Relaxed structures from a DFT study of these cases:
- Mo in place of one Ir atom in the top plane of the stepped Ir(211) surface
- Mo in place of one Ir atom 0.7 Å below the stepped Ir(211) surface
- Mo in place of one Ir atom 2.2 Å below the stepped Ir(211) surface
- Mo in place of one Ir atom 4.6 Å below the stepped Ir(211) surface

They can include metastable forms, forms that only their symmetry keeps from distorting, and reference structures, such as a clean host or a free molecule. Many lattices were held, and may come from another functional. Learned potentials proposed many of the starting structures, and made any amorphous part.

A slab (55 Ir and 1 Mo atoms), relaxed in rev-vdW-DF2 with the first 16 atoms held:
56
Lattice="8.6346 0 0 -1.7269 8.4602 0 0 0 23.7" pbc="T T F"
Ir 4.317 1.762 5.5
Ir 6.044 3.878 5.5
Ir -0.864 5.993 5.5
Ir 0.864 8.108 5.5
Ir 6.908 1.41 6.288
Ir 0 3.525 6.288
Ir 1.727 5.64 6.288
Ir 3.454 7.755 6.288
Ir 0.864 1.058 7.076
Ir 2.59 3.173 7.076
Ir 4.317 5.288 7.076
Ir 6.044 7.403 7.076
Ir 3.454 0.705 7.865
Ir 5.181 2.82 7.865
Ir 6.908 4.935 7.865
Ir 0 7.05 7.865
Ir 6.061 0.335 8.625
Ir 7.791 2.45 8.62
Ir 0.884 4.567 8.62
Ir 2.611 6.685 8.625
Ir 1.737 2.107 9.435
Ir 3.467 4.221 9.433
Ir 5.19 6.337 9.435
Ir -1.715 8.449 9.433
Ir 4.327 1.755 10.207
Ir 6.052 3.873 10.201
Ir -0.858 5.986 10.201
Ir 0.873 8.099 10.207
Ir 6.921 1.411 10.963
Ir 0.01 3.517 10.982
Ir 1.728 5.627 10.963
Ir 3.461 7.749 10.98
Ir 0.866 1.051 11.798
Ir 2.597 3.171 11.798
Ir 4.319 5.288 11.795
Ir 6.044 7.401 11.795
Ir 3.456 0.703 12.543
Ir 5.177 2.826 12.54
Ir 6.913 4.931 12.535
Ir -0.007 7.052 12.54
Ir 7.788 2.446 13.315
Ir 0.888 4.57 13.315
Ir 6.057 0.321 13.369
Ir 2.624 6.691 13.369
Ir 1.746 2.099 14.202
Ir 3.459 4.242 14.197
Ir 5.176 6.348 14.241
Ir 6.897 8.452 14.197
Ir 4.317 1.727 14.867
Ir 6.036 3.879 14.854
Ir -0.867 6 14.854
Ir 0.898 8.115 14.867
Ir 6.859 1.482 15.583
Ir -0.058 3.572 15.574
Ir 1.646 5.673 15.583
Mo 3.434 7.771 15.585

A slab (55 Ir and 1 Mo atoms), relaxed in rev-vdW-DF2 with the first 16 atoms held:
56
Lattice="8.6346 0 0 -1.7269 8.4602 0 0 0 23.7" pbc="T T F"
Ir 4.317 1.762 5.5
Ir 6.044 3.878 5.5
Ir -0.864 5.993 5.5
Ir 0.864 8.108 5.5
Ir 6.908 1.41 6.288
Ir 0 3.525 6.288
Ir 1.727 5.64 6.288
Ir 3.454 7.755 6.288
Ir 0.864 1.058 7.076
Ir 2.59 3.173 7.076
Ir 4.317 5.288 7.076
Ir 6.044 7.403 7.076
Ir 3.454 0.705 7.865
Ir 5.181 2.82 7.865
Ir 6.908 4.935 7.865
Ir 0 7.05 7.865
Ir 6.06 0.339 8.626
Ir 7.791 2.448 8.624
Ir 0.884 4.566 8.629
Ir 2.614 6.682 8.625
Ir 1.74 2.106 9.435
Ir 3.465 4.219 9.435
Ir 5.189 6.338 9.432
Ir -1.719 8.453 9.432
Ir 4.324 1.757 10.211
Ir 6.061 3.879 10.182
Ir -0.854 5.985 10.198
Ir 0.865 8.091 10.182
Ir 6.909 1.404 10.985
Ir 0.003 3.516 10.986
Ir 1.736 5.639 10.986
Ir 3.46 7.755 10.985
Ir 0.865 1.055 11.792
Ir 2.592 3.171 11.796
Ir 4.319 5.286 11.792
Ir 6.064 7.387 11.779
Ir 6.898 4.933 12.533
Ir -0.001 7.06 12.533
Ir 3.455 0.721 12.584
Ir 5.165 2.816 12.584
Ir 6.058 0.341 13.342
Ir 7.778 2.45 13.335
Ir 0.887 4.563 13.334
Ir 2.609 6.695 13.335
Ir 1.737 2.116 14.196
Ir 3.455 4.22 14.196
Ir 5.203 6.333 14.176
Ir -1.711 8.44 14.176
Mo 4.353 1.733 14.848
Ir 6.055 3.88 14.874
Ir -0.864 5.993 14.864
Ir 0.864 8.096 14.874
Ir 6.84 1.467 15.592
Ir -0.058 3.585 15.586
Ir 1.657 5.685 15.585
Ir 3.385 7.81 15.592

A slab (55 Ir and 1 Mo atoms), relaxed in rev-vdW-DF2 with the first 16 atoms held:
56
Lattice="8.6346 0 0 -1.7269 8.4602 0 0 0 23.7" pbc="T T F"
Ir 4.317 1.762 5.5
Ir 6.044 3.878 5.5
Ir -0.864 5.993 5.5
Ir 0.864 8.108 5.5
Ir 6.908 1.41 6.288
Ir 0 3.525 6.288
Ir 1.727 5.64 6.288
Ir 3.454 7.755 6.288
Ir 0.864 1.058 7.076
Ir 2.59 3.173 7.076
Ir 4.317 5.288 7.076
Ir 6.044 7.403 7.076
Ir 3.454 0.705 7.865
Ir 5.181 2.82 7.865
Ir 6.908 4.935 7.865
Ir 0 7.05 7.865
Ir 6.064 0.336 8.628
Ir 7.793 2.452 8.608
Ir 0.884 4.565 8.63
Ir 2.61 6.679 8.608
Ir 1.738 2.102 9.436
Ir 3.468 4.221 9.436
Ir 5.195 6.338 9.435
Ir -1.717 8.448 9.435
Ir 4.33 1.752 10.206
Ir 6.053 3.871 10.208
Ir -0.842 5.975 10.193
Ir 0.872 8.1 10.208
Ir 6.909 1.401 10.987
Ir 0.008 3.516 10.985
Ir 1.737 5.634 10.985
Ir 3.463 7.755 10.987
Ir 0.851 1.055 11.788
Ir 2.595 3.169 11.796
Ir 4.317 5.301 11.788
Ir 6.032 7.412 11.811
Ir 3.469 0.704 12.549
Ir 5.185 2.806 12.549
Ir 6.9 4.939 12.541
Ir -0.005 7.057 12.541
Ir 7.783 2.428 13.327
Ir 0.883 4.566 13.325
Ir 2.631 6.694 13.327
Mo 6.05 0.348 13.398
Ir 1.728 2.092 14.187
Ir 3.476 4.234 14.187
Ir 5.197 6.337 14.175
Ir -1.716 8.445 14.175
Ir -0.861 5.99 14.848
Ir 4.312 1.767 14.882
Ir 6.049 3.843 14.876
Ir 0.898 8.11 14.876
Ir 6.836 1.444 15.587
Ir -0.048 3.581 15.563
Ir 1.663 5.675 15.563
Ir 3.405 7.818 15.587

A slab (55 Ir and 1 Mo atoms), relaxed in rev-vdW-DF2 with the first 16 atoms held:
56
Lattice="8.6346 0 0 -1.7269 8.4602 0 0 0 23.7" pbc="T T F"
Ir 4.317 1.762 5.5
Ir 6.044 3.878 5.5
Ir -0.864 5.993 5.5
Ir 0.864 8.108 5.5
Ir 6.908 1.41 6.288
Ir 0 3.525 6.288
Ir 1.727 5.64 6.288
Ir 3.454 7.755 6.288
Ir 0.864 1.058 7.076
Ir 2.59 3.173 7.076
Ir 4.317 5.288 7.076
Ir 6.044 7.403 7.076
Ir 3.454 0.705 7.865
Ir 5.181 2.82 7.865
Ir 6.908 4.935 7.865
Ir 0 7.05 7.865
Ir 6.061 0.337 8.622
Ir 7.79 2.454 8.622
Ir 0.888 4.576 8.644
Ir 2.602 6.675 8.644
Ir 1.731 2.122 9.428
Ir 3.454 4.229 9.443
Ir 5.174 6.339 9.428
Ir -1.719 8.453 9.44
Ir 4.321 1.755 10.205
Ir 6.052 3.875 10.205
Ir -0.844 5.984 10.21
Ir 0.875 8.09 10.211
Ir 6.913 1.406 10.987
Ir 0.013 3.527 10.983
Mo 1.724 5.642 10.984
Ir 3.455 7.742 10.983
Ir 0.868 1.054 11.797
Ir 2.589 3.184 11.789
Ir 4.305 5.286 11.789
Ir 6.049 7.398 11.797
Ir 3.451 0.695 12.549
Ir 5.172 2.827 12.539
Ir 6.917 4.939 12.549
Ir 0.005 7.046 12.538
Ir 6.066 0.33 13.332
Ir 7.797 2.451 13.332
Ir 0.896 4.571 13.322
Ir 2.608 6.668 13.322
Ir 1.736 2.107 14.204
Ir 3.459 4.226 14.208
Ir 5.191 6.337 14.204
Ir -1.721 8.455 14.231
Ir 4.311 1.765 14.855
Ir 6.04 3.883 14.855
Ir -0.862 5.994 14.869
Ir 0.862 8.106 14.869
Ir 6.839 1.466 15.577
Ir -0.078 3.561 15.591
Ir 1.666 5.69 15.581
Ir 3.403 7.825 15.591
